Relaxed structures: P-3m1 PtTe2(0001) on P63/mmc Ta2AlC(0001)

4 cells of PtTe2(0001) on 7 of Ta2AlC(0001), with [1-210] along [5-4-10]; the film is strained by +0.4% and +0.4% in the plane and −0.5% along its normal. The learned potential PET-MAD placed the film on the substrate, for up to three pairs of terminations. DFT then relaxed up to 6 Å on each side of the interface, with the rest of the substrate held and the rest of the film rigid, and the same atoms of each slab alone.

The interface (14 Al, 14 C, 12 Pt, 28 Ta and 24 Te atoms), relaxed in r2SCAN+rVV10:
92
Lattice="-1.5339 7.9705 0 -6.1357 -5.3137 0 0 0 40.96" pbc="T T F"
Al -6.135 -3.548 6.715
Al -4.601 -0.891 6.715
Al -1.534 -0.891 6.715
Al -6.135 1.766 6.715
Al -3.067 1.766 6.715
Al -4.601 4.423 6.715
Al -1.534 4.423 6.715
Ta -6.137 -1.77 8.94
Ta -3.069 -1.77 8.94
Ta -4.603 0.887 8.94
Ta -1.535 0.887 8.94
Ta -6.137 3.543 8.94
Ta -3.069 3.543 8.94
Ta -1.535 6.2 8.94
C -4.601 -2.657 10.192
C -6.135 0 10.192
C -3.067 0 10.192
C 0.001 0 10.192
C -4.601 2.657 10.192
C -1.533 2.657 10.192
C -3.067 5.314 10.192
Ta -6.136 -3.542 11.46
Ta -4.602 -0.886 11.46
Ta -1.534 -0.886 11.46
Ta -6.136 1.771 11.46
Ta -3.068 1.771 11.46
Ta -4.602 4.428 11.46
Ta -1.534 4.428 11.46
Al -6.136 -1.771 13.679
Al -3.068 -1.771 13.679
Al -4.602 0.886 13.679
Al -1.534 0.886 13.679
Al -6.136 3.542 13.679
Al -3.068 3.542 13.679
Al -1.534 6.199 13.679
Ta -6.137 -3.555 15.906
Ta -4.587 -0.904 15.907
Ta -1.537 -0.911 15.911
Ta -6.145 1.749 15.904
Ta -3.068 1.773 15.911
Ta -4.593 4.421 15.916
Ta -1.544 4.412 15.913
C -4.581 -2.665 17.167
C -6.137 -0.007 17.155
C -3.063 -0.003 17.16
C -0.019 -0.016 17.163
C -4.598 2.662 17.163
C -1.535 2.679 17.172
C -3.067 5.31 17.203
Ta -6.119 -1.757 18.379
Ta -3.061 -1.759 18.432
Ta -4.598 0.897 18.365
Ta -1.548 0.915 18.366
Ta -6.138 3.534 18.362
Ta -1.524 6.205 18.411
Ta -3.076 3.555 18.47
Te -0.834 -0.333 20.761
Te -1.276 3.571 20.823
Te -5.288 4.678 20.75
Te -4.502 0.851 21.056
Pt -3.69 3.067 22.316
Pt -6.035 -3.562 22.409
Pt -2.985 -0.891 22.366
Pt -6.78 0.44 22.377
Te -2.965 5.311 23.627
Te -5.245 -1.37 23.705
Te -2.179 1.336 23.716
Te -6.021 2.646 23.669
Te -3.699 -3.1 26.163
Te -0.631 -0.444 26.163
Te -4.466 0.885 26.163
Te -1.398 3.542 26.163
Pt -6 -3.543 27.519
Pt -2.932 -0.886 27.519
Pt -6.767 0.442 27.519
Pt -3.699 3.099 27.519
Te -5.233 -1.329 28.875
Te -2.165 1.328 28.875
Te -6 2.656 28.875
Te -2.932 5.313 28.875
Te -3.7 -3.106 31.511
Te -0.632 -0.449 31.511
Te -4.467 0.879 31.511
Te -1.399 3.536 31.511
Pt -6 -3.549 32.862
Pt -2.932 -0.892 32.862
Pt -6.767 0.437 32.862
Pt -3.699 3.094 32.862
Te -5.233 -1.335 34.235
Te -2.165 1.322 34.235
Te -6 2.65 34.235
Te -2.932 5.307 34.235

The strained slab of P-3m1 PtTe2(0001) alone (12 Pt and 24 Te atoms), relaxed in r2SCAN+rVV10:
36
Lattice="-1.5339 7.9705 0 -6.1357 -5.3137 0 0 0 26.88" pbc="T T F"
Te -3.735 -3.176 6.769
Te -0.668 -0.519 6.769
Te -4.502 0.809 6.769
Te -1.434 3.467 6.769
Pt -6.035 -3.615 8.145
Pt -2.967 -0.958 8.146
Pt -6.802 0.37 8.146
Pt -3.734 3.027 8.145
Te -5.27 -1.409 9.482
Te -2.203 1.248 9.482
Te -6.037 2.577 9.482
Te -2.97 5.233 9.482
Te -3.718 -3.135 12.088
Te -0.651 -0.478 12.088
Te -4.485 0.85 12.088
Te -1.418 3.507 12.088
Pt -6.019 -3.578 13.444
Pt -2.951 -0.921 13.444
Pt -6.786 0.407 13.444
Pt -3.718 3.064 13.444
Te -5.252 -1.364 14.8
Te -2.184 1.293 14.8
Te -6.019 2.621 14.8
Te -2.951 5.278 14.8
Te -3.719 -3.141 17.436
Te -0.652 -0.484 17.436
Te -4.486 0.844 17.436
Te -1.419 3.501 17.436
Pt -6.019 -3.583 18.788
Pt -2.952 -0.926 18.788
Pt -6.786 0.402 18.788
Pt -3.719 3.059 18.788
Te -5.252 -1.37 20.16
Te -2.184 1.287 20.16
Te -6.019 2.616 20.16
Te -2.951 5.272 20.16

The interface (14 Al, 14 C, 12 Pt, 28 Ta and 24 Te atoms), relaxed in r2SCAN+rVV10:
92
Lattice="-1.5339 7.9705 0 -6.1357 -5.3137 0 0 0 40.96" pbc="T T F"
Ta -6.131 -3.541 6.733
Ta -4.597 -0.884 6.733
Ta -1.529 -0.884 6.733
Ta -6.131 1.773 6.733
Ta -3.063 1.773 6.733
Ta -4.597 4.43 6.733
Ta -1.53 4.43 6.733
C -4.596 -2.656 8.015
C -6.13 0 8.015
C -3.062 0 8.015
C -7.664 2.657 8.015
C -4.596 2.657 8.015
C -1.529 2.657 8.015
C -3.062 5.314 8.015
Ta -6.132 -1.77 9.276
Ta -3.064 -1.77 9.276
Ta -4.598 0.886 9.276
Ta -1.53 0.886 9.276
Ta -6.132 3.543 9.276
Ta -3.064 3.543 9.276
Ta -1.53 6.2 9.276
Al -6.136 -3.542 11.483
Al -4.602 -0.886 11.483
Al -1.534 -0.886 11.483
Al -6.136 1.771 11.483
Al -3.068 1.771 11.483
Al -4.602 4.428 11.483
Al -1.534 4.428 11.483
Ta -6.124 -1.76 13.711
Ta -3.065 -1.755 13.706
Ta -4.595 0.898 13.708
Ta -1.529 0.903 13.71
Ta -6.132 3.552 13.714
Ta -3.061 3.55 13.701
Ta -1.522 6.212 13.7
C -3.059 5.312 14.949
C -4.599 -2.659 14.968
C -6.121 -0.001 14.964
C -3.067 0.003 14.963
C -4.598 2.646 14.964
C -7.661 2.656 14.965
C -1.525 2.65 14.966
Ta -6.132 -3.562 16.249
Ta -4.588 -0.904 16.239
Ta -1.532 -0.902 16.192
Ta -6.136 1.748 16.237
Ta -3.063 1.767 16.236
Ta -4.596 4.406 16.197
Ta -1.518 4.412 16.197
Al -6.096 -1.771 18.41
Al -3.011 -1.837 18.386
Al -4.59 0.878 18.387
Al -1.572 0.896 18.402
Al -6.137 3.504 18.395
Al -3.025 3.633 18.386
Al -1.607 6.19 18.387
Te -3.883 -3.264 20.716
Te -0.861 -0.347 20.724
Te -1.392 3.549 20.751
Te -4.59 0.861 21.05
Pt -6.123 -3.536 22.319
Pt -3.021 -0.858 22.31
Pt -6.883 0.41 22.303
Pt -3.846 3.09 22.305
Te -3.057 5.31 23.552
Te -5.238 -1.415 23.691
Te -2.253 1.465 23.697
Te -6.241 2.614 23.66
Te -3.82 -3.113 26.12
Te -0.752 -0.456 26.12
Te -4.587 0.872 26.12
Te -1.519 3.529 26.12
Pt -6.121 -3.556 27.477
Pt -3.053 -0.899 27.477
Pt -6.888 0.429 27.477
Pt -3.82 3.086 27.477
Te -5.354 -1.342 28.832
Te -2.286 1.315 28.832
Te -6.121 2.643 28.832
Te -3.053 5.3 28.832
Te -3.821 -3.119 31.468
Te -0.753 -0.462 31.468
Te -4.588 0.866 31.468
Te -1.52 3.523 31.468
Pt -6.121 -3.561 32.82
Pt -3.053 -0.904 32.82
Pt -6.888 0.424 32.82
Pt -3.82 3.081 32.82
Te -5.354 -1.347 34.193
Te -2.286 1.309 34.193
Te -6.121 2.638 34.193
Te -3.053 5.295 34.193
